Relaxed structures from a DFT study of one Zr atom on free-standing monolayer 1H-MoS2 with two neighbouring empty S columns

They can include metastable forms and reference structures, such as a clean host or a free molecule. Learned potentials proposed many of the starting structures, and made any amorphous part.

A slab (Mo27S50Zr, net moment 2 μB), relaxed in r2SCAN+rVV10:
78
Lattice="14.2758 8.2421 0 -14.2758 8.2421 0 0 0 17" pbc="T T F"
S -2.342 4.155 6.747
S 0.754 4.039 6.814
S -5.562 4.111 6.839
S -3.978 6.887 6.832
S -0.783 6.883 6.824
S -12.052 9.445 6.831
S 0.806 9.626 6.84
S 10.346 9.58 6.784
S -2.367 9.651 6.839
S 2.334 12.445 6.833
S -0.721 12.456 6.83
S -2.227 15.191 6.784
S 3.942 4.061 6.872
S 7.144 4.124 6.878
S 2.387 6.834 6.855
S -10.434 6.883 6.873
S -7.178 6.877 6.861
S 5.569 6.855 6.878
S 8.791 6.883 6.876
S -8.774 9.607 6.878
S -5.562 9.634 6.865
S 3.968 9.617 6.861
S 7.158 9.611 6.867
S -3.92 12.398 6.86
S 5.53 12.367 6.865
Mo 0.671 2.167 8.332
Mo -2.338 2.289 8.252
Mo -0.794 5.013 8.348
Mo -0.559 15.887 8.267
Mo -7.148 5.037 8.408
Mo -3.956 5.029 8.36
Mo 2.35 4.979 8.399
Mo 5.54 5.013 8.427
Mo -12.087 7.681 8.412
Mo -8.779 7.784 8.424
Mo -5.564 7.787 8.405
Mo -2.373 7.8 8.381
Mo 0.799 7.781 8.391
Mo 3.965 7.774 8.417
Mo 7.179 7.783 8.424
Mo 10.443 7.812 8.386
Mo -10.396 10.469 8.419
Mo -7.159 10.53 8.426
Mo 5.557 10.531 8.418
Mo 8.772 10.526 8.396
Mo -3.946 10.557 8.407
Mo -0.763 10.567 8.389
Mo 2.366 10.559 8.398
Mo -5.512 13.293 8.42
Mo -2.292 13.344 8.385
Mo 3.919 13.301 8.41
Mo 0.803 13.452 8.365
S -2.338 4.038 9.884
S 0.709 3.982 9.918
S -5.528 4.122 9.935
S -0.794 6.849 9.92
S -3.954 6.856 9.933
S -2.351 9.637 9.946
S 0.798 9.623 9.945
S 2.302 12.449 9.941
S -0.706 12.461 9.93
S 2.124 1.238 9.981
S 3.917 4.069 9.961
S 2.362 6.83 9.952
S -10.444 6.88 9.968
S -7.162 6.87 9.964
S 5.564 6.861 9.971
S 8.824 6.896 9.952
S -8.781 9.608 9.97
S -5.545 9.623 9.961
S 3.951 9.626 9.962
S 7.178 9.623 9.964
S 10.494 9.619 9.955
S -7.125 12.368 9.974
S -3.894 12.404 9.951
S 5.532 12.374 9.962
S -2.068 15.224 9.976
Zr -1.029 1.142 10.252

A slab (Mo27S50Zr, net moment 2 μB), relaxed in r2SCAN+rVV10:
78
Lattice="14.2758 8.2421 0 -14.2758 8.2421 0 0 0 17" pbc="T T F"
S 2.428 12.377 6.748
S 2.154 1.321 6.831
S -2.33 4.039 6.832
S -5.534 4.125 6.839
S -10.399 6.872 6.814
S 12.044 6.958 6.783
S 0.781 9.61 6.839
S 3.977 9.594 6.832
S 7.176 9.607 6.838
S 10.428 9.63 6.83
S -0.804 12.41 6.784
S 5.571 12.362 6.824
S 0.745 4.004 6.872
S 3.934 4.08 6.878
S -0.799 6.846 6.864
S 2.368 6.827 6.861
S 5.563 6.848 6.864
S -7.162 6.89 6.854
S -3.961 6.867 6.861
S 8.778 6.888 6.859
S -8.786 9.623 6.872
S -5.553 9.635 6.877
S -2.371 9.633 6.866
S -7.131 12.364 6.877
S -3.918 12.411 6.875
Mo -12.061 7.738 8.332
Mo 13.479 8.055 8.267
Mo 0.815 13.313 8.252
Mo 3.947 13.288 8.348
Mo -2.223 2.209 8.364
Mo 0.61 2.174 8.412
Mo 3.87 2.244 8.419
Mo -7.136 5.041 8.39
Mo -3.947 5.01 8.397
Mo -0.795 4.984 8.409
Mo 2.353 4.987 8.423
Mo 5.542 5.017 8.425
Mo 8.758 5.062 8.419
Mo -8.787 7.786 8.399
Mo -5.559 7.787 8.416
Mo -2.375 7.787 8.418
Mo 0.79 7.773 8.407
Mo 3.964 7.77 8.404
Mo 7.171 7.786 8.406
Mo 10.412 7.825 8.384
Mo -7.163 10.53 8.426
Mo 2.379 10.542 8.36
Mo 5.57 10.526 8.381
Mo 8.771 10.537 8.389
Mo -3.945 10.565 8.423
Mo -0.772 10.574 8.395
Mo -2.288 13.377 8.386
S -2.342 4.009 9.94
S -5.541 4.119 9.944
S -10.471 6.862 9.918
S 8.797 6.908 9.95
S 0.807 9.633 9.935
S 3.963 9.629 9.932
S 7.172 9.627 9.945
S 10.439 9.64 9.929
S 2.329 12.438 9.884
S 5.537 12.37 9.92
S 0.738 3.997 9.968
S 3.932 4.073 9.969
S 7.15 4.127 9.973
S -3.962 6.848 9.961
S -0.792 6.843 9.961
S 2.37 6.844 9.963
S -7.178 6.871 9.952
S 5.562 6.868 9.96
S 12.151 7.078 9.975
S -12.14 9.46 9.981
S -8.791 9.598 9.96
S -5.55 9.627 9.97
S -2.351 9.645 9.963
S -3.891 12.434 9.951
S -0.697 12.519 9.955
Zr 0.476 15.021 10.252

A slab (Mo27S50Zr), relaxed in r2SCAN+rVV10:
78
Lattice="14.2758 8.2421 0 -14.2758 8.2421 0 0 0 17" pbc="T T F"
S 2.238 1.341 6.725
S 0.739 4.033 6.707
S -5.539 4.135 6.722
S -2.299 4.143 6.686
S 3.984 4.131 6.677
S 7.183 4.158 6.729
S -10.429 6.891 6.693
S -7.149 6.891 6.708
S -3.942 6.875 6.733
S 2.391 6.853 6.738
S 5.593 6.898 6.734
S -5.522 9.64 6.726
S -2.347 9.635 6.749
S 3.959 9.643 6.739
S 7.158 9.64 6.734
S 10.385 9.598 6.72
S -8.726 9.651 6.662
S 5.515 12.397 6.738
S -0.765 6.866 6.753
S 8.841 6.911 6.769
S 0.81 9.631 6.756
S -3.894 12.405 6.758
S -0.745 12.43 6.764
S 2.312 12.459 6.752
S -2.119 15.207 6.793
Mo -2.338 2.314 8.226
Mo 3.952 2.292 8.185
Mo -8.769 7.825 8.234
Mo 0.665 2.209 8.266
Mo -3.941 5.031 8.278
Mo -0.762 5.011 8.297
Mo 2.386 4.981 8.263
Mo 5.57 5.049 8.269
Mo -7.148 5.065 8.269
Mo -11.988 7.843 8.262
Mo -5.549 7.797 8.272
Mo -2.36 7.791 8.299
Mo 0.817 7.782 8.3
Mo 3.984 7.793 8.288
Mo 7.194 7.808 8.293
Mo 10.444 7.83 8.33
Mo -7.135 10.549 8.262
Mo -0.765 10.547 8.315
Mo -3.938 10.552 8.3
Mo 2.376 10.57 8.3
Mo 5.551 10.557 8.288
Mo 8.747 10.56 8.281
Mo -5.496 13.306 8.299
Mo -2.32 13.321 8.337
Mo 3.914 13.341 8.291
Mo 0.725 13.419 8.32
Mo -0.476 15.69 8.408
S 0.813 3.972 9.827
S -2.321 4.054 9.845
S 3.957 4.061 9.786
S 7.156 4.135 9.824
S -5.554 4.153 9.82
S 2.405 6.824 9.831
S -7.178 6.91 9.805
S -3.963 6.866 9.834
S -0.767 6.858 9.849
S 5.584 6.878 9.832
S 8.804 6.902 9.849
S -10.4 6.979 9.805
S -8.789 9.635 9.775
S -5.558 9.627 9.827
S 3.969 9.638 9.845
S 7.155 9.647 9.837
S 5.53 12.409 9.827
S 2.32 12.468 9.849
S -2.359 9.624 9.862
S 0.823 9.621 9.857
S 10.372 9.663 9.867
S -3.933 12.376 9.862
S -0.735 12.412 9.886
S -2.185 15.139 10.023
S -13.304 8.731 10.056
Zr -1.374 1.053 10.338

A slab (Mo27S50Zr, net moment 2 μB), relaxed in r2SCAN+rVV10:
78
Lattice="14.2758 8.2421 0 -14.2758 8.2421 0 0 0 17" pbc="T T F"
S 0.743 4.007 6.737
S 3.97 4.112 6.747
S -2.328 4.179 6.734
S -11.966 9.53 6.706
S 10.323 9.62 6.703
S -8.713 9.651 6.736
S -5.539 4.169 6.791
S 7.17 4.163 6.79
S 2.381 6.849 6.825
S -10.408 6.884 6.825
S -7.117 6.902 6.787
S -3.921 6.914 6.804
S -0.753 6.875 6.828
S 5.552 6.9 6.805
S 8.756 6.905 6.789
S 12.021 6.983 6.775
S -5.499 9.669 6.802
S -2.315 9.68 6.842
S 7.136 9.663 6.806
S -3.87 12.44 6.832
S 0.822 9.669 6.862
S 3.955 9.662 6.851
S 5.525 12.415 6.852
S -0.68 12.516 6.892
S 2.364 12.494 6.895
Mo 0.735 2.139 8.214
Mo -2.343 2.304 8.189
Mo 3.924 2.264 8.244
Mo 2.363 4.94 8.325
Mo -0.753 4.973 8.336
Mo 5.555 5.043 8.337
Mo -3.93 5.058 8.337
Mo -8.728 7.829 8.317
Mo -5.521 7.825 8.35
Mo 7.16 7.816 8.349
Mo 10.373 7.852 8.304
Mo 13.562 7.976 8.298
Mo -7.126 10.569 8.329
Mo 8.762 10.574 8.327
Mo -7.121 5.082 8.362
Mo 8.766 5.084 8.351
Mo -2.338 7.811 8.376
Mo 0.818 7.789 8.387
Mo 3.969 7.788 8.378
Mo -11.85 7.911 8.401
Mo -3.919 10.591 8.377
Mo -0.746 10.608 8.416
Mo 2.39 10.595 8.423
Mo 5.565 10.569 8.39
Mo -2.286 13.398 8.394
Mo 3.958 13.352 8.436
Mo 0.853 13.449 8.479
S -8.785 9.656 9.843
S 0.801 3.804 9.892
S -2.305 4.023 9.87
S 3.933 4.034 9.852
S -5.517 4.155 9.891
S 7.156 4.151 9.89
S -0.757 6.824 9.91
S 2.386 6.79 9.905
S -7.13 6.931 9.891
S -3.938 6.885 9.908
S 5.571 6.869 9.908
S 8.78 6.926 9.879
S -10.299 7.031 9.949
S 12.01 7.088 9.937
S 3.984 9.629 9.946
S 7.187 9.648 9.906
S -5.541 9.663 9.901
S -2.347 9.656 9.94
S 10.436 9.675 9.869
S -3.911 12.444 9.917
S 5.585 12.413 9.947
S 0.801 15.443 9.939
S 0.817 9.634 9.957
S 2.381 12.447 10.006
S -0.734 12.467 9.979
Zr -1.104 1.25 10.297

A slab (Mo27S50Zr, net moment 2 μB), relaxed in r2SCAN+rVV10:
78
Lattice="14.2758 8.2421 0 -14.2758 8.2421 0 0 0 17" pbc="T T F"
S 2.178 1.304 6.73
S 3.944 4.197 6.812
S -8.649 9.603 6.765
S 0.734 4.076 6.869
S -5.521 4.151 6.949
S 7.177 4.18 6.896
S -10.335 6.864 6.863
S -7.082 6.872 6.898
S 5.555 6.917 6.935
S 8.781 6.927 6.938
S -5.477 9.659 6.922
S 10.427 9.658 6.923
S -2.319 4.054 6.958
S -3.901 6.879 6.96
S -0.772 6.854 7.001
S 2.363 6.887 6.961
S 12.13 7.018 6.982
S -2.315 9.666 7
S 0.808 9.667 7.021
S 3.947 9.674 6.994
S 7.151 9.664 6.955
S 5.522 12.405 6.978
S -3.862 12.451 6.982
S -0.708 12.508 7.044
S 2.319 12.496 7.043
Mo -10.327 10.512 8.216
Mo 0.592 2.149 8.284
Mo -12.022 7.793 8.294
Mo 2.354 4.97 8.436
Mo 5.543 5.039 8.438
Mo -8.714 7.834 8.377
Mo -7.132 10.565 8.412
Mo -2.238 2.219 8.478
Mo -3.929 5.033 8.513
Mo -0.761 4.96 8.522
Mo -7.126 5.073 8.493
Mo 8.761 5.091 8.483
Mo -5.519 7.813 8.476
Mo -2.346 7.8 8.544
Mo 0.805 7.79 8.547
Mo 3.964 7.797 8.514
Mo 7.161 7.818 8.492
Mo 10.392 7.857 8.49
Mo -3.926 10.591 8.517
Mo 5.56 10.574 8.53
Mo 8.768 10.567 8.495
Mo 3.94 13.372 8.534
Mo 13.488 8.053 8.572
Mo -0.757 10.604 8.576
Mo 2.379 10.6 8.573
Mo -2.29 13.396 8.57
Mo 0.798 13.456 8.633
S 3.908 3.973 9.932
S -8.821 9.655 9.898
S 0.836 3.777 10.013
S 7.136 4.137 9.989
S 2.389 6.791 10.044
S -7.158 6.938 9.996
S 5.564 6.851 10.029
S 8.769 6.922 10.034
S -10.4 7.121 9.958
S -5.569 9.662 10.015
S 10.42 9.665 10.036
S -2.32 4.018 10.057
S -5.537 4.148 10.052
S -0.766 6.821 10.087
S -3.957 6.879 10.065
S 11.986 7.075 10.113
S 0.81 9.637 10.116
S 3.981 9.634 10.089
S 7.176 9.645 10.057
S -2.366 9.655 10.095
S -3.938 12.441 10.068
S 5.555 12.436 10.069
S -0.755 12.467 10.149
S 2.372 12.469 10.134
S 0.803 15.487 10.114
Zr 2.338 1.361 10.27

A slab (Mo27S50Zr, net moment 2 μB), relaxed in r2SCAN+rVV10:
78
Lattice="14.2758 8.2421 0 -14.2758 8.2421 0 0 0 17" pbc="T T F"
S 3.997 4.229 6.709
S -13.424 8.671 6.747
S -8.668 9.594 6.723
S 0.799 3.938 6.817
S -2.318 4.064 6.831
S -5.507 4.175 6.816
S -0.77 6.806 6.836
S 2.388 6.836 6.804
S -10.463 6.909 6.813
S -7.151 6.909 6.82
S -3.927 6.885 6.814
S 5.619 6.92 6.768
S 8.803 6.924 6.779
S 12.049 7.065 6.753
S -5.475 9.649 6.791
S -2.308 9.647 6.799
S 0.824 9.613 6.801
S 4.009 9.616 6.782
S 7.194 9.664 6.786
S 10.389 9.669 6.772
S -7.056 12.396 6.77
S -3.838 12.446 6.791
S 2.459 12.374 6.756
S 5.593 12.39 6.797
S -0.652 12.502 6.79
Mo 4.122 2.434 8.216
Mo 2.42 4.98 8.346
Mo 5.621 5.087 8.303
Mo 8.812 5.09 8.323
Mo -8.786 7.846 8.339
Mo 4.009 7.783 8.335
Mo 7.203 7.827 8.334
Mo 10.386 7.857 8.345
Mo 13.331 8.323 8.332
Mo -7.092 10.546 8.315
Mo 2.427 10.512 8.344
Mo 5.593 10.547 8.348
Mo -3.887 10.59 8.341
Mo -0.724 10.59 8.344
Mo -2.238 13.422 8.326
Mo 1.031 13.352 8.337
Mo -2.345 2.23 8.366
Mo 0.587 2.172 8.382
Mo -0.744 4.951 8.401
Mo -7.116 5.069 8.362
Mo -3.923 5.061 8.385
Mo -12.253 7.287 8.366
Mo -5.521 7.822 8.357
Mo -2.341 7.802 8.368
Mo 0.817 7.769 8.358
Mo 8.764 10.579 8.357
Mo 4.003 13.284 8.359
S -2.334 4.062 9.947
S -5.527 4.163 9.919
S 4.053 4.161 9.894
S -0.764 6.844 9.915
S 2.416 6.842 9.884
S -10.444 6.913 9.909
S -7.164 6.926 9.887
S -3.938 6.906 9.927
S 5.62 6.896 9.879
S 8.796 6.909 9.889
S 12.053 7.027 9.894
S 0.827 9.626 9.897
S 4.008 9.606 9.901
S 7.185 9.645 9.905
S -8.771 9.651 9.876
S -5.502 9.673 9.891
S -2.313 9.674 9.901
S 10.372 9.66 9.929
S -7.06 12.394 9.858
S 2.444 12.372 9.933
S 5.59 12.378 9.915
S -3.841 12.456 9.864
S -0.655 12.512 9.88
S 0.847 4.019 10.047
S -13.491 8.461 10.128
Zr 2.455 2.09 10.291

A slab (Mo27S50Zr, net moment 2 μB), relaxed in r2SCAN+rVV10:
78
Lattice="14.2758 8.2421 0 -14.2758 8.2421 0 0 0 17" pbc="T T F"
S 0.898 0.57 6.71
S 4.003 4.242 6.706
S -8.689 9.582 6.715
S -2.321 4.12 6.839
S -5.518 4.167 6.829
S -0.765 6.829 6.837
S 2.395 6.836 6.81
S -10.514 6.935 6.815
S -7.179 6.901 6.831
S -3.944 6.892 6.822
S 5.638 6.937 6.772
S 8.861 6.939 6.792
S -5.505 9.635 6.795
S -2.32 9.628 6.806
S 0.838 9.606 6.813
S 4.009 9.633 6.798
S 7.219 9.677 6.798
S 10.488 9.689 6.823
S -7.06 12.399 6.766
S -3.859 12.402 6.784
S -0.668 12.433 6.799
S 2.39 12.406 6.794
S 5.551 12.406 6.819
S -2.139 15.212 6.801
S 0.769 3.914 6.864
Mo 4.111 2.442 8.213
Mo 5.631 5.095 8.302
Mo -8.822 7.842 8.345
Mo 4.017 7.789 8.342
Mo 7.235 7.836 8.334
Mo 10.469 7.86 8.347
Mo -7.118 10.548 8.316
Mo -3.911 10.565 8.346
Mo -5.457 13.321 8.32
Mo -2.254 13.325 8.335
Mo 0.32 2.133 8.426
Mo -2.204 2.365 8.408
Mo -0.754 5.007 8.413
Mo 2.428 4.984 8.352
Mo -7.137 5.066 8.373
Mo -3.94 5.074 8.39
Mo -12.239 7.47 8.406
Mo -5.547 7.818 8.364
Mo -2.347 7.8 8.378
Mo 0.827 7.769 8.368
Mo 2.421 10.536 8.361
Mo -0.728 10.554 8.357
Mo 5.595 10.556 8.359
Mo 8.809 10.575 8.365
Mo 3.944 13.317 8.379
Mo 0.909 13.364 8.365
Mo -0.497 15.984 8.389
S -5.533 4.153 9.927
S 4.058 4.184 9.895
S 2.426 6.838 9.895
S -10.463 6.935 9.95
S -7.191 6.923 9.892
S -3.959 6.911 9.935
S -0.759 6.875 9.935
S 5.645 6.909 9.876
S 8.846 6.918 9.87
S 0.837 9.615 9.912
S 4.012 9.615 9.909
S 7.214 9.65 9.907
S -8.804 9.656 9.88
S -5.535 9.664 9.894
S -2.331 9.656 9.913
S 10.47 9.658 9.924
S -7.062 12.401 9.858
S -3.874 12.415 9.877
S -0.685 12.439 9.904
S 2.381 12.398 9.941
S 5.555 12.39 9.921
S -2.2 15.165 9.896
S 0.825 4.004 10.045
S -2.341 4.118 9.977
S -13.504 8.614 10.243
Zr 2.482 2.151 10.293

A slab (Mo27S50Zr, net moment 2 μB), relaxed in r2SCAN+rVV10:
78
Lattice="14.2758 8.2421 0 -14.2758 8.2421 0 0 0 17" pbc="T T F"
S 0.776 0.454 6.88
S -5.548 4.189 6.947
S -2.382 4.215 6.898
S 4.104 4.278 6.881
S -10.47 6.936 6.926
S -3.95 6.934 6.938
S 5.657 6.975 6.934
S -8.586 9.634 6.88
S -2.3 9.629 6.939
S 4.01 9.639 6.936
S -5.457 9.653 6.932
S 7.188 9.685 6.939
S 10.371 9.658 6.903
S -3.872 12.391 6.94
S -0.698 12.405 6.937
S 2.402 12.388 6.92
S 5.557 12.41 6.94
S -2.219 15.144 6.903
S 0.817 3.823 6.995
S 7.247 4.189 6.952
S -0.741 6.837 6.95
S 2.435 6.844 6.954
S -7.18 6.933 6.973
S 8.853 6.937 6.962
S 0.849 9.597 6.95
Zr 2.213 2.004 8.5
Mo -0.259 2.075 8.5
Mo -2.488 2.47 8.499
Mo 4.402 2.561 8.499
Mo -0.776 5.004 8.5
Mo 2.485 5.01 8.499
Mo -7.144 5.083 8.5
Mo -3.975 5.124 8.5
Mo 5.669 5.178 8.499
Mo -12.216 7.299 8.5
Mo -5.53 7.842 8.5
Mo -2.329 7.799 8.5
Mo 0.845 7.756 8.5
Mo 4.034 7.817 8.5
Mo -8.796 7.888 8.499
Mo 7.237 7.866 8.5
Mo 10.458 7.867 8.5
Mo -0.722 10.534 8.5
Mo 2.428 10.529 8.5
Mo -7.01 10.557 8.499
Mo -3.876 10.557 8.5
Mo 5.581 10.575 8.5
Mo 8.759 10.59 8.5
Mo -5.437 13.328 8.499
Mo -2.297 13.309 8.499
Mo 0.89 13.299 8.499
Mo 3.969 13.318 8.5
Mo -0.574 15.656 8.5
S 0.817 3.824 10.004
S 7.247 4.189 10.047
S -0.741 6.837 10.049
S 2.435 6.844 10.045
S -7.181 6.933 10.026
S 8.853 6.936 10.037
S 0.849 9.597 10.049
S 0.776 0.453 10.12
S -5.548 4.189 10.053
S -2.382 4.215 10.101
S 4.104 4.278 10.117
S -10.47 6.936 10.074
S -3.95 6.934 10.061
S 5.657 6.975 10.065
S -8.586 9.635 10.118
S -2.3 9.629 10.061
S 4.01 9.639 10.063
S -5.458 9.653 10.067
S 7.188 9.685 10.06
S 10.372 9.658 10.096
S -3.872 12.391 10.059
S -0.698 12.405 10.062
S 2.402 12.388 10.079
S 5.557 12.41 10.059
S -2.219 15.143 10.097
